Relaxed crystal structures

CeTeO5 (C2/c), relaxed in HSE06:
{"group": "C2/c", "cell": {"a": 8.795, "b": 6.481, "c": 7.59, "beta": 115.57}, "sites": [["Ce", "4e", 0, 0.4637, 0.25], ["Te", "4a", 0, 0, 0], ["O", "4e", 0, 0.0781, 0.25], ["O", "8f", 0.0093, 0.2902, 0.9715], ["O", "8f", 0.2362, 0.0163, 0.6207]]}

HfTeO5 (C2/c), relaxed in HSE06:
{"group": "C2/c", "cell": {"a": 8.501, "b": 6.185, "c": 7.33, "beta": 115.46}, "sites": [["Hf", "4e", 0, 0.4635, 0.25], ["Te", "4a", 0, 0, 0], ["O", "4e", 0, 0.1031, 0.25], ["O", "8f", 0.0113, 0.3037, 0.9661], ["O", "8f", 0.2403, 0.0216, 0.6247]]}

TeSO5 (P-1), relaxed in HSE06:
{"group": "P-1", "cell": {"a": 8.34, "b": 8.585, "c": 11.958, "alpha": 83.57, "beta": 69.59, "gamma": 82.79}, "sites": [["Te", "2i", 0.0378, 0.2208, 0.2357], ["Te", "2i", 0.0874, 0.8243, 0.1558], ["Te", "2i", 0.386, 0.2614, 0.3482], ["Te", "2i", 0.4518, 0.6834, 0.2536], ["S", "2i", 0.177, 0.3519, 0.6065], ["S", "2i", 0.2387, 0.8355, 0.5173], ["S", "2i", 0.2441, 0.3901, 0.9655], ["S", "2i", 0.3167, 0.9079, 0.8784], ["O", "2i", 0.0444, 0.8536, 0.5844], ["O", "2i", 0.0747, 0.4874, 0.6613], ["O", "2i", 0.0985, 0.2031, 0.6735], ["O", "2i", 0.1408, 0.9292, 0.875], ["O", "2i", 0.1264, 0.0062, 0.2162], ["O", "2i", 0.1669, 0.3477, 0.4817], ["O", "2i", 0.179, 0.5285, 0.0296], ["O", "2i", 0.1885, 0.2449, 0.0467], ["O", "2i", 0.2044, 0.3834, 0.8573], ["O", "2i", 0.2431, 0.7, 0.2177], ["O", "2i", 0.2408, 0.2706, 0.2546], ["O", "2i", 0.2669, 0.7052, 0.4388], ["O", "2i", 0.2904, 0.9791, 0.4461], ["O", "2i", 0.3053, 0.8871, 0.0078], ["O", "2i", 0.315, 0.7924, 0.61], ["O", "2i", 0.3577, 0.336, 0.592], ["O", "2i", 0.4046, 0.7579, 0.8251], ["O", "2i", 0.4178, 0.0362, 0.8191], ["O", "2i", 0.442, 0.3721, 0.9233], ["O", "2i", 0.4412, 0.4703, 0.3056]]}

SbO(AsO4) (P212121), relaxed in HSE06:
{"group": "P2_12_12_1", "cell": {"a": 4.932, "b": 8.863, "c": 9.2}, "sites": [["Sb", "4a", 0.1207, 0.1507, 0.3987], ["As", "4a", 0.1113, 0.5321, 0.7862], ["O", "4a", 0.0469, 0.5037, 0.9645], ["O", "4a", 0.0871, 0.8195, 0.034], ["O", "4a", 0.1636, 0.6029, 0.2465], ["O", "4a", 0.1731, 0.0186, 0.8136], ["O", "4a", 0.2179, 0.7095, 0.7516]]}

SbO(AsO4) (P212121), relaxed in HSEsol:
{"group": "P2_12_12_1", "cell": {"a": 4.891, "b": 8.76, "c": 9.159}, "sites": [["Sb", "4a", 0.1185, 0.1513, 0.3979], ["As", "4a", 0.1083, 0.5307, 0.7872], ["O", "4a", 0.0488, 0.5028, 0.9661], ["O", "4a", 0.0824, 0.8223, 0.0304], ["O", "4a", 0.1722, 0.6078, 0.245], ["O", "4a", 0.1816, 0.0193, 0.8091], ["O", "4a", 0.2208, 0.7079, 0.7509]]}

AsIO5 (Cc), relaxed in HSE06:
{"group": "Cc", "cell": {"a": 7.921, "b": 7.481, "c": 8.151, "beta": 114.6}, "sites": [["As", "4a", 0, 0.127, 0], ["I", "4a", 0.248, 0.2488, 0.7485], ["O", "4a", 0.0554, 0.3428, 0.5759], ["O", "4a", 0.1183, 0.2629, 0.9206], ["O", "4a", 0.1545, 0.0088, 0.1748], ["O", "4a", 0.3481, 0.4948, 0.3273], ["O", "4a", 0.3856, 0.2338, 0.5796]]}

AsIO5 (C2/c), relaxed in HSE06:
{"group": "C2/c", "cell": {"a": 6.803, "b": 7.433, "c": 6.68, "beta": 102.85}, "sites": [["As", "4a", 0, 0, 0], ["I", "4e", 0, 0.3988, 0.25], ["O", "4e", 0, 0.9137, 0.25], ["O", "8f", 0.1011, 0.2342, 0.0984], ["O", "8f", 0.245, 0.4287, 0.4802]]}

SbIO5 (C2/c), relaxed in HSE06:
{"group": "C2/c", "cell": {"a": 7.3, "b": 7.487, "c": 7.194, "beta": 105.66}, "sites": [["Sb", "4a", 0, 0, 0], ["I", "4e", 0, 0.4109, 0.25], ["O", "4e", 0, 0.9078, 0.25], ["O", "8f", 0.0939, 0.2496, 0.1096], ["O", "8f", 0.2358, 0.4286, 0.4615]]}
